Crystal record: SrMgAg5 (I-4m2)

This crystal was built from SrMgAu5 (I-4m2; itself a constructed crystal) by replacing Au by Ag.

Method
Structure relaxed by r2SCAN in our DFT code. Relaxed separately: PBEsol (our DFT code) and the machine-learned potential PET-MAD-S 1.6.

Computing times, on virtual CPUs of a shared AMD EPYC server
Method | k-points | One run
r2SCAN (our DFT code) | 8×8×8 | 90 s on 1 CPU
PBEsol (our DFT code) | 8×8×8 | 72 s on 1 CPU
OFR2 (VASP) | 8×8×8 | not given
r2SCAN+D4 (our DFT code) | 8×8×8 | 2.3 min on 1 CPU
HSE06 (our DFT code) | 7×7×7 | 82 s on 8 CPUs
PET-MAD-S 1.6 | n/a | under 1 s on 1 CPU
One run is the wall time to compute the 7-atom cell from scratch, at fixed geometry with those k-points, plus any analysis of its bands, orbitals and charges, which differs between methods.

The resistivity is only the part that phonons cause in a perfect, ordered crystal, by the Boltzmann equation with harmonic phonons and no thermal expansion. In tests, half of 74 compounds measured 1.1 to 2 times r2SCAN's value, or 1.2 to 2.1 times PBEsol's, in part from their defects. A quarter measured more, carbides often several times as much, and a few about a third less than was computed. The mean over directions is the inverse of the mean conductivity, and is near a polycrystal's value.

Structure
data_SrMgAg5
_symmetry_space_group_name_H-M 'I-4m2'
_symmetry_Int_Tables_number 119
_cell_length_a 7.266
_cell_length_b 7.266
_cell_length_c 5.484
_cell_angle_alpha 90
_cell_angle_beta 90
_cell_angle_gamma 90
loop_
_atom_site_label
_atom_site_fract_x
_atom_site_fract_y
_atom_site_fract_z
Mg1 0.5 0 0.25
Sr1 0 0 0
Ag1 0 0.5 0.25
Ag2 0.3063 0.3063 0

Properties
Method | Formation energy (eV/atom) | Volume per atom (Å³) | Resistivity from phonons at 300 K (mean over directions), in μΩ cm | Bulk modulus (GPa)
r2SCAN | −0.199 | 20.68 | 10.2 | n/a
PBEsol | −0.211 | 19.98 | 9.8 | 72
PET-MAD-S 1.6 | −0.201 | 20.75 | n/a | 60

It has no band gap in r2SCAN. It has none in HSE06 either.

Stability
At 0 K, r2SCAN finds no imaginary vibration in a supercell of 56 atoms.